Relaxed point defects in Mn5Ga (Cmmm)

Each is one defect in a periodic cell, named by the atoms that it adds and removes. Nearby atoms may have rearranged, and its site needn't be the most stable one. Unless it was free, the lattice is the bulk crystal's, which may come from another functional.

One Mn vacancy (Ga16Mn79, net moment 5 μB), relaxed in r2SCAN:
95
Lattice="8.1302 0 8.1305 -8.1302 10.6352 0 -16.2604 21.2704 16.261" pbc="T T T"
Mn 0 1.865 2.025
Mn -2.061 3.532 2.073
Mn -8.13 10.645 4.046
Mn 2.033 1.754 4.059
Mn 0 3.582 4.074
Mn -2.042 5.327 4.078
Mn -4.065 7.096 4.065
Mn -6.104 8.879 4.061
Mn -4.065 10.628 4.065
Ga 6.111 0.011 6.123
Mn 4.075 1.796 6.098
Mn 2.036 3.521 6.093
Ga 0 5.316 6.102
Mn -2.034 7.109 6.1
Mn -4.068 8.842 6.108
Ga -6.096 10.638 6.1
Mn -8.13 12.43 6.091
Mn -10.167 14.156 6.093
Ga -12.193 15.952 6.081
Mn 6.123 1.858 8.13
Mn 4.059 3.579 8.13
Mn 2.034 5.312 8.13
Mn 0 7.06 8.13
Mn -2.029 8.858 8.13
Mn -8.13 10.655 8.13
Mn -4.046 10.652 8.13
Mn -6.092 12.402 8.13
Mn -8.13 14.191 8.13
Mn -10.164 15.947 8.13
Mn -12.226 17.676 8.13
Mn -14.233 19.509 8.13
Mn 0 8.842 10.147
Ga -2.019 10.647 10.138
Ga 4.063 5.317 10.18
Mn 2.034 7.109 10.161
Ga -6.096 10.638 10.161
Mn -8.13 12.43 10.17
Mn -4.055 12.431 10.163
Mn -10.167 14.156 10.168
Mn -6.094 14.156 10.168
Ga -12.193 15.952 10.18
Ga -8.13 15.951 10.159
Mn -10.165 17.744 10.161
Mn -12.198 19.477 10.153
Mn -6.097 12.389 12.202
Mn -2.033 12.389 12.189
Mn -8.13 14.217 12.187
Mn -4.065 14.195 12.196
Mn -10.172 15.963 12.183
Mn -6.088 15.963 12.183
Mn -12.195 17.731 12.196
Mn -8.13 17.693 12.202
Mn -14.235 19.514 12.2
Mn -10.156 19.514 12.191
Mn -16.26 21.28 12.215
Mn -12.195 21.263 12.196
Ga -2.034 10.638 14.23
Mn -4.075 12.431 14.229
Mn -6.069 14.167 14.188
Mn -10.14 17.722 14.235
Mn -6.12 17.722 14.235
Mn -12.192 19.477 14.239
Mn -8.13 19.478 14.23
Mn -16.26 23.136 14.236
Mn -18.322 24.802 14.188
Ga -8.13 15.866 14.282
Ga -14.241 21.282 14.254
Mn -2.038 12.402 16.261
Mn -4.059 14.215 16.261
Mn -6.171 15.841 16.261
Mn -8.13 17.674 16.261
Mn -10.158 19.509 16.261
Mn -16.26 21.333 16.261
Mn -12.215 21.287 16.261
Mn -14.253 23.129 16.261
Mn -18.219 26.476 16.261
Mn -20.295 28.311 16.261
Mn -22.362 30.129 16.261
Ga -16.26 26.501 18.24
Mn -6.12 17.722 18.287
Mn -8.13 19.478 18.292
Ga -14.241 21.282 18.268
Ga -10.165 21.273 18.292
Mn -12.205 23.066 18.293
Mn -14.199 24.802 18.334
Mn -18.271 28.357 18.287
Mn -20.323 30.112 18.283
Mn -10.163 23.024 20.332
Mn -12.195 24.831 20.326
Mn -14.219 26.598 20.339
Mn -16.26 28.329 20.32
Mn -18.286 30.149 20.33
Ga -12.197 26.587 22.342
Mn -14.226 28.379 22.361
Mn -16.26 30.113 22.375

One Ga vacancy (Ga15Mn80, net moment 0.1 μB), relaxed in r2SCAN:
95
Lattice="8.1302 0 8.1305 -8.1302 10.6352 0 -16.2604 21.2704 16.261" pbc="T T T"
Mn 0.013 1.715 2.033
Mn -2.03 3.529 2.033
Mn 2.033 1.659 4.02
Mn -6.098 8.976 4.02
Mn 0.01 3.536 4.057
Mn -2.033 5.318 4.065
Mn -4.076 7.099 4.057
Ga 6.098 0 6.098
Mn 4.068 1.794 6.098
Mn 2.033 3.516 6.09
Ga 0.005 5.318 6.098
Mn -2.033 7.106 6.098
Mn -4.062 8.842 6.098
Ga -6.098 10.635 6.101
Mn -8.133 12.429 6.098
Mn -10.163 14.164 6.098
Mn 6.091 1.767 8.129
Mn 4.059 3.563 8.131
Mn 2.033 5.327 8.136
Mn 0.01 7.099 8.138
Mn -2.039 8.868 8.129
Mn -4.063 10.635 8.126
Mn -0.04 10.635 8.103
Mn -6.098 12.39 8.126
Mn -8.124 14.198 8.131
Mn -10.163 15.953 8.131
Mn -12.201 17.708 8.131
Mn -14.228 19.516 8.126
Ga 4.049 5.329 10.163
Mn 2.033 7.176 10.163
Mn 0.013 8.92 10.163
Ga -6.098 10.635 10.163
Ga -2.049 10.635 10.163
Mn -8.134 12.43 10.163
Mn -4.061 12.43 10.163
Mn -6.098 14.148 10.163
Mn -10.165 14.164 10.163
Ga -8.115 15.964 10.163
Mn -10.16 17.742 10.163
Mn -12.191 19.476 10.163
Mn -0.04 10.635 12.224
Mn -6.098 12.39 12.2
Mn -2.039 12.402 12.197
Mn -8.124 14.198 12.195
Mn -4.071 14.198 12.195
Mn -10.163 15.953 12.195
Mn -6.098 15.962 12.19
Mn -12.201 17.708 12.195
Mn -8.12 17.734 12.188
Mn -14.228 19.516 12.2
Mn -10.169 19.504 12.197
Mn -12.193 21.27 12.2
Ga -2.033 10.635 14.228
Mn -4.062 12.429 14.229
Mn -6.098 14.151 14.237
Ga -8.126 15.953 14.228
Ga -4.07 15.953 14.228
Mn -10.163 17.741 14.228
Mn -6.098 17.755 14.22
Mn -12.192 19.477 14.229
Mn -8.133 19.477 14.228
Ga -14.228 21.27 14.225
Mn -16.264 23.064 14.229
Mn -18.293 24.799 14.228
Mn -12.155 21.27 16.233
Mn -0.002 10.635 16.257
Mn -2.026 12.402 16.26
Mn -4.076 14.172 16.269
Mn -6.098 15.943 16.266
Mn -8.124 17.708 16.262
Mn -10.156 19.504 16.26
Mn -14.228 22.93 16.307
Mn -16.25 24.807 16.269
Mn -18.293 26.588 16.261
Mn -20.336 28.369 16.269
Mn -22.358 30.246 16.307
Ga -4.081 15.942 18.294
Mn -6.098 17.757 18.294
Mn -8.134 19.476 18.294
Ga -10.146 21.27 18.294
Mn -12.208 22.985 18.294
Mn -14.228 24.729 18.294
Ga -16.245 26.577 18.294
Mn -18.296 28.377 18.294
Mn -20.338 30.191 18.294
Mn -8.132 21.27 20.331
Mn -10.156 23.037 20.327
Mn -12.206 24.807 20.318
Mn -14.228 26.579 20.321
Mn -16.255 28.343 20.325
Mn -18.286 30.139 20.327
Mn -12.155 21.27 20.354
Ga -12.2 26.588 22.359
Mn -14.228 28.39 22.367
Mn -16.264 30.112 22.359
